Relaxed structures: P42/mnm GeO2(110) on P-4m2 InGaAs2(100) [zincblende (110)]

3 cells of GeO2(110) on 2 of InGaAs2(100), with [1-10] along [001]; the film is strained by −4.3% and −4.7% in the plane and +1.6% along its normal. The learned potential PET-MAD placed the film on the substrate, for up to three pairs of terminations. DFT then relaxed up to 6 Å on each side of the interface, with the rest of the substrate held and the rest of the film rigid, and the same atoms of each slab alone.

The strained slab of P42/mnm GeO2(110) alone (36 Ge and 72 O atoms), relaxed in r2SCAN+rVV10:
108
Lattice="0 5.929 0 -8.2574 0 0 0 0 32" pbc="T T F"
O -7.584 1.004 6.754
O -4.832 1.005 6.754
O -2.079 1.005 6.754
Ge -6.208 0.989 7.856
Ge -3.455 0.989 7.856
Ge -0.703 0.988 7.856
O -6.208 5.066 7.911
O -3.456 5.067 7.911
O -0.703 5.066 7.91
O -6.208 2.833 7.971
O -3.456 2.833 7.971
O -0.703 2.833 7.971
Ge -7.585 3.957 8.269
Ge -4.832 3.957 8.269
Ge -2.079 3.957 8.269
O -7.584 0.971 9.271
O -4.832 0.971 9.271
O -2.079 0.971 9.271
O -7.584 3.972 10.051
O -4.832 3.973 10.051
O -2.079 3.972 10.051
Ge -7.584 0.994 11.143
Ge -4.832 0.994 11.143
Ge -2.079 0.994 11.143
O -6.208 2.168 11.232
O -3.455 2.168 11.232
O -0.703 2.168 11.232
Ge -6.208 3.962 11.322
Ge -3.455 3.962 11.322
Ge -0.703 3.962 11.322
O -6.208 5.755 11.254
O -3.456 5.755 11.253
O -0.703 5.755 11.254
O -7.584 3.959 12.502
O -4.832 3.959 12.502
O -2.079 3.959 12.502
O -7.584 0.995 13.178
O -4.832 0.995 13.178
O -2.079 0.995 13.178
Ge -6.208 0.995 14.42
Ge -3.455 0.995 14.42
Ge -0.703 0.995 14.42
O -6.208 2.797 14.418
O -3.455 2.797 14.418
O -0.703 2.797 14.418
Ge -7.584 3.96 14.42
Ge -4.831 3.96 14.42
Ge -2.079 3.96 14.42
O -6.208 5.122 14.419
O -3.455 5.122 14.419
O -0.703 5.122 14.419
O -7.584 0.995 15.662
O -4.832 0.995 15.662
O -2.079 0.995 15.662
O -7.584 3.959 16.338
O -4.832 3.959 16.338
O -2.079 3.959 16.338
Ge -7.584 0.995 17.581
Ge -4.831 0.995 17.581
Ge -2.079 0.995 17.581
O -6.208 2.158 17.579
O -3.455 2.158 17.579
O -0.703 2.158 17.579
Ge -6.208 3.96 17.581
Ge -3.455 3.96 17.581
Ge -0.703 3.96 17.581
O -6.208 5.762 17.578
O -3.455 5.762 17.578
O -0.703 5.762 17.578
O -7.584 3.959 18.823
O -4.832 3.959 18.823
O -2.079 3.959 18.823
O -7.584 0.995 19.498
O -4.832 0.995 19.498
O -2.079 0.995 19.498
Ge -6.208 0.996 20.677
Ge -3.455 0.996 20.677
Ge -0.703 0.996 20.677
O -6.207 2.79 20.747
O -3.455 2.79 20.747
O -0.703 2.79 20.747
Ge -7.584 3.959 20.841
Ge -4.831 3.959 20.841
Ge -2.079 3.959 20.841
O -6.208 5.132 20.764
O -3.456 5.132 20.764
O -0.703 5.132 20.764
O -7.584 1.005 21.946
O -4.832 1.005 21.946
O -2.079 1.005 21.946
O -7.584 3.944 22.721
O -4.831 3.944 22.721
O -2.079 3.944 22.721
Ge -7.584 0.993 23.726
Ge -4.831 0.993 23.726
Ge -2.079 0.993 23.726
O -6.208 2.099 24.092
O -3.455 2.099 24.092
O -0.703 2.099 24.092
Ge -6.209 3.955 24.121
Ge -3.456 3.955 24.121
Ge -0.704 3.955 24.121
O -6.207 5.805 24.051
O -3.454 5.805 24.051
O -0.702 5.805 24.051
O -7.585 3.966 25.229
O -4.833 3.966 25.229
O -2.08 3.966 25.229

The interface (24 As, 12 Ga, 36 Ge, 12 In and 72 O atoms), relaxed in r2SCAN+rVV10:
156
Lattice="0 5.929 0 -8.2574 0 0 0 0 57.6" pbc="T T F"
As -6.199 4.101 7.298
As -2.07 4.101 7.298
In -4.135 5.509 7.936
In -0.006 5.509 7.936
As -4.128 1.605 9.544
As 0 1.605 9.544
Ga -6.192 2.978 9.498
Ga -2.063 2.978 9.498
As -6.192 4.307 11.613
As -2.064 4.307 11.613
In -8.256 5.923 11.636
In -4.128 5.923 11.636
As -4.129 1.602 13.685
As 0 1.602 13.685
Ga -6.193 2.965 13.685
Ga -2.064 2.965 13.685
In -4.129 0 15.75
In 0 0 15.75
As -6.193 4.327 15.75
As -2.064 4.327 15.75
As -4.129 1.602 17.814
As 0 1.602 17.814
Ga -6.193 2.965 17.814
Ga -2.064 2.965 17.814
In -4.129 0 19.878
In 0 0 19.878
As -6.193 4.327 19.878
As -2.064 4.327 19.878
As -4.129 1.602 21.943
As 0 1.602 21.943
Ga -6.193 2.965 21.943
Ga -2.064 2.965 21.943
In -4.129 0 24.007
In 0 0 24.007
As -6.193 4.327 24.007
As -2.064 4.327 24.007
As -4.128 1.652 26.013
As -8.256 1.54 26.138
Ga -6.226 2.954 26.064
Ga -2.029 2.954 26.064
In -4.127 0.065 28.048
As -6.146 4.353 28.104
As -2.107 4.353 28.103
In -8.255 5.86 28.269
As -8.254 1.83 30.09
Ga -2.359 2.949 30.098
Ga -5.891 2.951 30.099
As -4.126 1.307 30.287
O -5.522 3.963 31.755
O -2.725 3.96 31.754
O -8.253 4.033 31.857
Ge -8.252 1.101 32.354
O -6.85 5.881 32.839
O -1.396 5.881 32.839
Ge -6.903 4.042 33.043
Ge -4.123 4.017 32.985
Ge -1.345 4.042 33.043
O -4.123 5.852 33.027
O -6.881 2.198 33.052
O -1.366 2.198 33.05
O -4.123 2.191 33.161
Ge -2.71 1.05 33.365
Ge -5.536 1.05 33.365
O -5.512 4.069 34.29
O -2.736 4.071 34.291
O -8.252 4.088 34.362
O -8.254 1.013 35.102
O -5.496 1.008 35.128
O -2.755 1.007 35.127
O -4.124 2.838 36.241
Ge -6.93 1.035 36.313
Ge -1.321 1.035 36.314
O -6.865 2.844 36.282
O -1.385 2.844 36.283
Ge -8.254 4.01 36.255
Ge -5.504 4.006 36.295
Ge -2.746 4.006 36.295
O -6.864 5.16 36.344
O -4.125 5.162 36.3
O -1.385 5.16 36.344
Ge -4.125 1.035 36.413
O -8.254 1.042 37.571
O -5.501 1.042 37.571
O -2.749 1.042 37.571
O -8.254 4.007 38.246
O -5.501 4.007 38.246
O -2.749 4.007 38.246
Ge -8.253 1.042 39.489
Ge -5.501 1.042 39.489
Ge -2.748 1.042 39.489
O -6.877 2.205 39.487
O -4.125 2.205 39.487
O -1.373 2.205 39.487
Ge -6.878 4.007 39.489
Ge -4.125 4.007 39.489
Ge -1.373 4.007 39.489
O -6.877 5.809 39.487
O -4.125 5.809 39.487
O -1.372 5.809 39.487
O -8.254 4.007 40.731
O -5.501 4.007 40.731
O -2.749 4.007 40.731
O -8.254 1.042 41.406
O -5.501 1.042 41.406
O -2.749 1.042 41.406
Ge -6.878 1.042 42.649
Ge -4.125 1.042 42.649
Ge -1.373 1.042 42.649
O -6.877 2.845 42.647
O -4.125 2.845 42.647
O -1.372 2.845 42.647
Ge -8.253 4.007 42.649
Ge -5.501 4.007 42.649
Ge -2.748 4.007 42.649
O -6.877 5.169 42.647
O -4.125 5.169 42.647
O -1.373 5.169 42.647
O -8.254 1.042 43.891
O -5.501 1.042 43.891
O -2.749 1.042 43.891
O -8.254 4.007 44.566
O -5.501 4.007 44.566
O -2.749 4.007 44.566
Ge -6.878 4.008 45.745
Ge -4.125 4.008 45.745
Ge -1.373 4.008 45.745
O -6.878 2.215 45.832
O -4.125 2.215 45.832
O -1.373 2.215 45.832
O -6.877 5.802 45.815
O -4.125 5.802 45.815
O -1.372 5.802 45.815
Ge -8.253 1.042 45.909
Ge -5.501 1.042 45.909
Ge -2.748 1.042 45.909
O -8.254 4.017 47.014
O -5.501 4.017 47.014
O -2.749 4.017 47.014
O -8.253 1.027 47.79
O -5.501 1.027 47.79
O -2.748 1.027 47.79
Ge -8.253 4.005 48.794
Ge -5.501 4.005 48.794
Ge -2.748 4.005 48.794
O -6.876 2.888 49.119
O -4.124 2.888 49.119
O -1.371 2.888 49.119
Ge -6.878 1.038 49.189
Ge -4.126 1.038 49.189
Ge -1.373 1.038 49.189
O -6.878 5.111 49.161
O -4.125 5.111 49.161
O -1.373 5.111 49.161
O -8.255 1.048 50.297
O -5.502 1.048 50.297
O -2.75 1.048 50.297
